Relaxed crystal structures

Pb2O3 (P21/c), relaxed in PBEsol:
{"group": "P2_1/c", "cell": {"a": 7.567, "b": 5.668, "c": 7.812, "beta": 112.87}, "sites": [["Pb", "4e", 0.0901, 0.2457, 0.117], ["Pb", "4e", 0.3882, 0.7407, 0.8568], ["O", "4e", 0.0708, 0.0643, 0.3612], ["O", "4e", 0.1912, 0.5927, 0.55], ["O", "4e", 0.3715, 0.1277, 0.7685]]}

Pb15TiO17 (Pmm2), relaxed in r2SCAN:
{"group": "Pmm2", "cell": {"a": 3.846, "b": 32.853, "c": 5.131}, "sites": [["Pb", "1a", 0, 0, 0], ["Pb", "2g", 0, 0.1264, 0], ["Pb", "2g", 0, 0.2529, 0.9999], ["Pb", "2g", 0, 0.3796, 0.9947], ["Pb", "2h", 0.5, 0.0632, 0.5412], ["Pb", "2h", 0.5, 0.1897, 0.5412], ["Pb", "2h", 0.5, 0.316, 0.5405], ["Pb", "2h", 0.5, 0.4424, 0.5186], ["Ti", "1b", 0, 0.5, 0.9181], ["O", "1b", 0, 0.5, 0.2529], ["O", "1c", 0.5, 0, 0.7548], ["O", "1d", 0.5, 0.5, 0.7976], ["O", "2g", 0, 0.0632, 0.7865], ["O", "2g", 0, 0.1896, 0.7865], ["O", "2g", 0, 0.3161, 0.7858], ["O", "2g", 0, 0.4442, 0.7846], ["O", "2h", 0.5, 0.1264, 0.7548], ["O", "2h", 0.5, 0.2529, 0.7547], ["O", "2h", 0.5, 0.3792, 0.751]]}

Pb15TiO17 (I4mm), relaxed in r2SCAN:
{"group": "I4mm", "cell": {"a": 11.24, "c": 10.362}, "sites": [["Ti", "2a", 0, 0, 0.0706], ["Pb", "2a", 0, 0, 0.6187], ["Pb", "4b", 0, 0.5, 0.1129], ["Pb", "8c", 0.2484, 0.2484, 0.1167], ["Pb", "8d", 0.2523, 0, 0.8875], ["Pb", "8d", 0.2418, 0, 0.383], ["O", "2a", 0, 0, 0.2355], ["O", "8c", 0.1182, 0.1182, 0.0066], ["O", "8c", 0.3749, 0.3749, 0.0045], ["O", "16e", 0.1256, 0.3724, 0]]}

Pb5Zr2Ti3O15 (Cm), relaxed in r2SCAN:
{"group": "Cm", "cell": {"a": 18.032, "b": 5.633, "c": 7.047, "beta": 108.59}, "sites": [["Zr", "2a", 0, 0, 0], ["Zr", "2a", 0.2014, 0, 0.8015], ["Ti", "2a", 0.3989, 0, 0.6079], ["Ti", "2a", 0.6021, 0, 0.4004], ["Ti", "2a", 0.8054, 0, 0.1981], ["Pb", "2a", 0.2178, 0, 0.306], ["Pb", "2a", 0.4151, 0, 0.1286], ["Pb", "2a", 0.6161, 0, 0.9003], ["Pb", "2a", 0.8106, 0, 0.6731], ["Pb", "2a", 0.0123, 0, 0.5021], ["O", "2a", 0.0911, 0, 0.9048], ["O", "2a", 0.287, 0, 0.6845], ["O", "2a", 0.4767, 0, 0.5026], ["O", "2a", 0.6837, 0, 0.3159], ["O", "2a", 0.8888, 0, 0.1161], ["O", "4b", 0.0331, 0.2607, 0.221], ["O", "4b", 0.2376, 0.2629, 0.0181], ["O", "4b", 0.4316, 0.2476, 0.8014], ["O", "4b", 0.6303, 0.2423, 0.6082], ["O", "4b", 0.8329, 0.2471, 0.4051]]}

Pb5Zr2Ti3O15 (Cmm2), relaxed in r2SCAN:
{"group": "Cmm2", "cell": {"a": 28.059, "b": 5.613, "c": 4.327}, "sites": [["Pb", "2b", 0, 0.5, 0], ["Pb", "4d", 0.0998, 0, 0.0012], ["Pb", "4d", 0.2973, 0, -0.0049], ["Ti", "2a", 0, 0, 0.451], ["Ti", "4d", 0.2014, 0, 0.446], ["Zr", "4d", 0.3989, 0, 0.4402], ["O", "2a", 0, 0, 0.8547], ["O", "4d", 0.2031, 0, 0.8496], ["O", "4d", 0.4001, 0, 0.8961], ["O", "8f", 0.0487, 0.2414, 0.3555], ["O", "8f", 0.1528, 0.2397, 0.3561], ["O", "4c", 0.25, 0.25, 0.3473]]}
